Relaxed surfaces of Sr3InO (Pm-3m)

Miller indices refer to the conventional cell with roughly a = 5.2 Å. A slab's termination, or an adsorbate's site, needn't be the most stable one. Unless it was free, the lattice is the bulk crystal's, which may come from another functional.

A (100) slab with H added as an adsorbate (HIn4O4Sr12), relaxed in RPBE with the first 15 atoms held:
21
Lattice="5.3113 0 0 0 5.3113 0 0 0 33.9875" pbc="T T F"
Sr 2.656 2.656 6.498
In 0 0 6.838
O 2.656 2.656 9.078
Sr 2.656 0 9.177
Sr 0 2.656 9.177
In 0 0 11.761
Sr 2.656 2.656 11.761
Sr 2.656 0 14.416
Sr 0 2.656 14.416
O 2.656 2.656 14.416
In 0 0 17.071
Sr 2.656 2.656 17.071
Sr 2.656 0 19.727
Sr 0 2.656 19.727
O 2.656 2.656 19.727
Sr 2.656 2.655 22.433
In 0 5.31 22.395
O 2.654 2.651 24.999
Sr 2.658 0.002 25.134
Sr 0.003 2.657 25.133
H 0 5.303 26.145

A (100) slab with H added as an adsorbate (HIn4O4Sr12), relaxed in RPBE with the first 15 atoms held:
21
Lattice="5.3113 0 0 0 5.3113 0 0 0 33.9875" pbc="T T F"
Sr 2.656 0 6.511
Sr 0 2.656 6.511
O 2.656 2.656 6.627
In 0 0 8.993
Sr 2.656 2.656 9.115
Sr 2.656 0 11.761
Sr 0 2.656 11.761
O 2.656 2.656 11.761
In 0 0 14.416
Sr 2.656 2.656 14.416
Sr 2.656 0 17.071
Sr 0 2.656 17.071
O 2.656 2.656 17.071
In 0 0 19.727
Sr 2.656 2.656 19.727
Sr 5.295 2.656 22.308
Sr 2.647 0 22.372
O 2.647 2.656 22.486
In 5.227 0 24.696
H 1.916 0 24.829
Sr 2.659 2.656 25.028

A (100) slab with H added as an adsorbate (HIn4O4Sr12), relaxed in RPBE with the first 15 atoms held:
21
Lattice="5.3113 0 0 0 5.3113 0 0 0 33.9875" pbc="T T F"
Sr 2.656 0 6.511
Sr 0 2.656 6.511
O 2.656 2.656 6.627
In 0 0 8.993
Sr 2.656 2.656 9.115
Sr 2.656 0 11.761
Sr 0 2.656 11.761
O 2.656 2.656 11.761
In 0 0 14.416
Sr 2.656 2.656 14.416
Sr 2.656 0 17.071
Sr 0 2.656 17.071
O 2.656 2.656 17.071
In 0 0 19.727
Sr 2.656 2.656 19.727
Sr 2.656 0 22.397
Sr 0 2.656 22.397
O 2.656 2.656 22.505
In 0 0 24.878
Sr 2.656 2.656 25.137
H 0 0 26.694

A (100) slab with NH2 added as an adsorbate (H2In4NO4Sr12), relaxed in RPBE with the first 15 atoms held:
23
Lattice="5.3113 0 0 0 5.3113 0 0 0 33.9875" pbc="T T F"
Sr 2.656 2.656 6.498
In 0 0 6.838
O 2.656 2.656 9.078
Sr 2.656 0 9.177
Sr 0 2.656 9.177
In 0 0 11.761
Sr 2.656 2.656 11.761
Sr 2.656 0 14.416
Sr 0 2.656 14.416
O 2.656 2.656 14.416
In 0 0 17.071
Sr 2.656 2.656 17.071
Sr 2.656 0 19.727
Sr 0 2.656 19.727
O 2.656 2.656 19.727
Sr 2.654 2.672 22.448
In 0.001 5.287 22.394
Sr 5.308 2.429 25.009
O 2.658 2.625 24.971
Sr 2.649 0.002 25.326
N 0.037 0.364 26.585
H 5.302 4.704 26.929
H 0.061 0.866 27.492

A (100) slab with NH2 added as an adsorbate (H2In4NO4Sr12), relaxed in RPBE with the first 15 atoms held:
23
Lattice="5.3113 0 0 0 5.3113 0 0 0 33.9875" pbc="T T F"
Sr 2.656 2.656 6.498
In 0 0 6.838
O 2.656 2.656 9.078
Sr 2.656 0 9.177
Sr 0 2.656 9.177
In 0 0 11.761
Sr 2.656 2.656 11.761
Sr 2.656 0 14.416
Sr 0 2.656 14.416
O 2.656 2.656 14.416
In 0 0 17.071
Sr 2.656 2.656 17.071
Sr 2.656 0 19.727
Sr 0 2.656 19.727
O 2.656 2.656 19.727
In 0 0 22.372
Sr 2.656 2.656 22.433
O 2.656 2.656 24.984
Sr 2.656 0 25.144
Sr 0 2.656 25.144
N 0 0 26.497
H 0.55 0.55 27.183
H 4.761 4.761 27.183
